Relaxed structures: P-6m2 MoP(0001) on R-3m HgIn(01-12)

12 cells of MoP(0001) on 6 of HgIn(01-12), with [2-1-10] along [01-1-1]; the film is strained by −0.6% and −1.6% in the plane and +0.8% along its normal. The learned potential PET-MAD placed the film on the substrate, for up to three pairs of terminations. DFT then relaxed up to 6 Å on each side of the interface, with the rest of the substrate held and the rest of the film rigid, and the same atoms of each slab alone.

The interface (30 Hg, 30 In, 48 Mo and 48 P atoms), relaxed in r2SCAN+rVV10:
156
Lattice="0 9.6322 0 -11.0099 0 0 0 0 38.4" pbc="T T F"
Hg -10.996 4.582 6.845
Hg -7.326 4.582 6.845
Hg -3.656 4.582 6.845
Hg -10.996 9.398 6.845
Hg -7.326 9.398 6.845
Hg -3.656 9.398 6.845
In -9.161 2.176 7.165
In -5.491 2.176 7.165
In -1.821 2.176 7.165
In -9.161 6.992 7.165
In -5.491 6.992 7.165
In -1.821 6.992 7.165
Hg -9.186 0.672 9.807
Hg -5.516 0.672 9.807
Hg -1.846 0.672 9.807
Hg -9.186 5.488 9.807
Hg -5.516 5.488 9.807
Hg -1.846 5.488 9.807
In -7.346 3.109 9.894
In -3.676 3.109 9.894
In -0.006 3.109 9.894
In -7.346 7.925 9.894
In -3.676 7.925 9.894
In -0.006 7.925 9.894
Hg -7.34 2.019 12.652
Hg -3.67 2.019 12.652
Hg 0 2.019 12.652
In -9.175 4.428 12.652
In -5.505 4.428 12.652
In -1.835 4.428 12.652
Hg -7.34 6.836 12.652
Hg -3.67 6.836 12.652
Hg 0 6.836 12.652
In -9.175 9.244 12.652
In -5.505 9.244 12.652
In -1.835 9.244 12.652
In -0.046 1.004 15.379
In -7.315 1.089 15.418
Hg -5.513 3.497 15.371
In -7.343 5.897 15.447
In -0.072 5.936 15.374
Hg -2.014 8.316 15.383
In -3.751 1.134 15.484
Hg -9.28 3.504 15.51
In -3.703 5.842 15.457
Hg -9.137 8.307 15.466
Hg -5.564 8.296 15.513
Hg -1.744 3.474 15.567
Hg -5.26 0.274 18.148
In -5.296 6.723 18.144
Hg -10.755 0.228 18.167
In -8.075 1.859 18.18
In -2.457 1.874 18.17
Hg -10.761 3.457 18.178
In -5.295 3.45 18.208
Hg -8.018 5.056 18.168
Hg -2.524 5.069 18.16
In -10.726 6.644 18.192
Hg -8.025 8.279 18.198
In -2.477 8.263 18.202
Mo -7.08 0.246 20.449
Mo -1.585 0.254 20.447
Mo -4.345 1.844 20.439
Mo -4.347 5.073 20.437
Mo -7.095 6.666 20.45
Mo -1.59 6.655 20.447
Mo -4.338 8.284 20.441
Mo -9.859 1.849 20.46
Mo -7.113 3.455 20.451
Mo -1.579 3.47 20.451
Mo -9.837 5.05 20.46
Mo -9.86 8.276 20.457
P -10.762 0.243 21.931
P -5.246 0.248 21.926
P -8.005 1.843 21.918
P -2.502 1.86 21.914
P -10.757 3.456 21.931
P -5.253 3.459 21.91
P -7.998 5.065 21.93
P -2.51 5.061 21.923
P -10.758 6.663 21.919
P -5.249 6.673 21.914
P -8.005 8.275 21.912
P -2.496 8.273 21.919
Mo -7.093 0.246 23.58
Mo -1.592 0.25 23.582
Mo -9.843 1.851 23.584
Mo -4.337 1.857 23.579
Mo -7.09 3.453 23.582
Mo -1.589 3.457 23.582
Mo -9.845 5.064 23.584
Mo -4.344 5.064 23.579
Mo -7.089 6.673 23.579
Mo -1.587 6.668 23.582
Mo -9.843 8.269 23.581
Mo -4.338 8.272 23.583
P -10.758 0.245 25.171
P -5.252 0.248 25.171
P -8.004 1.851 25.172
P -2.501 1.853 25.173
P -10.758 3.458 25.172
P -5.253 3.458 25.172
P -8.003 5.064 25.17
P -2.502 5.063 25.172
P -10.759 6.669 25.173
P -5.253 6.668 25.172
P -8.006 8.274 25.171
P -2.5 8.274 25.172
Mo -7.093 0.247 26.78
Mo -1.588 0.247 26.78
Mo -9.846 1.853 26.78
Mo -4.341 1.853 26.78
Mo -7.093 3.458 26.78
Mo -1.588 3.458 26.78
Mo -9.846 5.063 26.78
Mo -4.341 5.063 26.78
Mo -7.093 6.669 26.78
Mo -1.588 6.669 26.78
Mo -9.846 8.274 26.78
Mo -4.341 8.274 26.78
P -10.759 0.247 28.389
P -5.254 0.247 28.389
P -8.007 1.852 28.389
P -2.502 1.852 28.389
P -10.759 3.458 28.389
P -5.254 3.458 28.389
P -8.007 5.063 28.389
P -2.502 5.063 28.389
P -10.759 6.669 28.389
P -5.254 6.669 28.389
P -8.007 8.274 28.389
P -2.502 8.274 28.389
Mo -7.095 0.243 29.981
Mo -1.59 0.243 29.981
Mo -9.847 1.848 29.981
Mo -4.342 1.848 29.981
Mo -7.095 3.454 29.981
Mo -1.59 3.454 29.981
Mo -9.847 5.059 29.981
Mo -4.342 5.059 29.981
Mo -7.095 6.664 29.981
Mo -1.59 6.664 29.981
Mo -9.847 8.27 29.981
Mo -4.342 8.27 29.981
P -10.761 0.242 31.592
P -5.256 0.242 31.592
P -8.008 1.848 31.592
P -2.503 1.848 31.592
P -10.761 3.453 31.592
P -5.256 3.453 31.592
P -8.008 5.058 31.592
P -2.503 5.058 31.592
P -10.761 6.664 31.592
P -5.256 6.664 31.592
P -8.008 8.269 31.592
P -2.503 8.269 31.592

The strained slab of P-6m2 MoP(0001) alone (48 Mo and 48 P atoms), relaxed in r2SCAN+rVV10:
96
Lattice="0 9.6322 0 -11.0099 0 0 0 0 25.6" pbc="T T F"
Mo -7.096 0.246 7.261
Mo -1.591 0.246 7.261
Mo -9.849 1.852 7.261
Mo -4.344 1.852 7.261
Mo -7.096 3.456 7.261
Mo -1.591 3.457 7.261
Mo -9.848 5.063 7.261
Mo -4.344 5.063 7.261
Mo -7.096 6.667 7.261
Mo -1.591 6.667 7.261
Mo -9.848 8.273 7.26
Mo -4.344 8.274 7.261
P -10.757 0.246 8.668
P -5.253 0.246 8.668
P -8.005 1.851 8.668
P -2.5 1.851 8.668
P -10.758 3.457 8.668
P -5.253 3.457 8.668
P -8.005 5.062 8.668
P -2.5 5.062 8.668
P -10.757 6.668 8.668
P -5.253 6.668 8.668
P -8.005 8.273 8.668
P -2.5 8.273 8.668
Mo -7.091 0.246 10.356
Mo -1.586 0.246 10.356
Mo -9.844 1.852 10.356
Mo -4.338 1.852 10.356
Mo -7.091 3.457 10.356
Mo -1.586 3.457 10.356
Mo -9.843 5.062 10.356
Mo -4.338 5.062 10.356
Mo -7.091 6.668 10.356
Mo -1.586 6.668 10.356
Mo -9.843 8.273 10.356
Mo -4.338 8.273 10.356
P -10.755 0.246 11.941
P -5.25 0.246 11.941
P -8.002 1.851 11.941
P -2.497 1.851 11.941
P -10.755 3.457 11.941
P -5.25 3.457 11.941
P -8.002 5.062 11.941
P -2.497 5.062 11.941
P -10.755 6.668 11.941
P -5.25 6.668 11.941
P -8.002 8.273 11.941
P -2.497 8.273 11.941
Mo -7.091 0.246 13.555
Mo -1.586 0.246 13.555
Mo -9.843 1.852 13.555
Mo -4.338 1.852 13.555
Mo -7.091 3.457 13.555
Mo -1.586 3.457 13.555
Mo -9.843 5.062 13.555
Mo -4.338 5.062 13.555
Mo -7.091 6.668 13.555
Mo -1.586 6.668 13.555
Mo -9.843 8.273 13.555
Mo -4.338 8.273 13.555
P -10.757 0.246 15.164
P -5.252 0.246 15.164
P -8.004 1.851 15.164
P -2.499 1.851 15.164
P -10.757 3.457 15.164
P -5.252 3.457 15.164
P -8.004 5.062 15.164
P -2.499 5.062 15.164
P -10.757 6.668 15.164
P -5.252 6.668 15.164
P -8.004 8.273 15.164
P -2.499 8.273 15.164
Mo -7.092 0.242 16.756
Mo -1.587 0.242 16.756
Mo -9.845 1.847 16.756
Mo -4.34 1.847 16.756
Mo -7.092 3.453 16.756
Mo -1.587 3.453 16.756
Mo -9.845 5.058 16.756
Mo -4.34 5.058 16.756
Mo -7.092 6.663 16.756
Mo -1.587 6.663 16.756
Mo -9.845 8.269 16.756
Mo -4.34 8.269 16.756
P -10.758 0.241 18.367
P -5.253 0.241 18.367
P -8.006 1.847 18.367
P -2.501 1.847 18.367
P -10.758 3.452 18.367
P -5.253 3.452 18.367
P -8.006 5.057 18.367
P -2.501 5.057 18.367
P -10.758 6.663 18.367
P -5.253 6.663 18.367
P -8.006 8.268 18.367
P -2.501 8.268 18.367
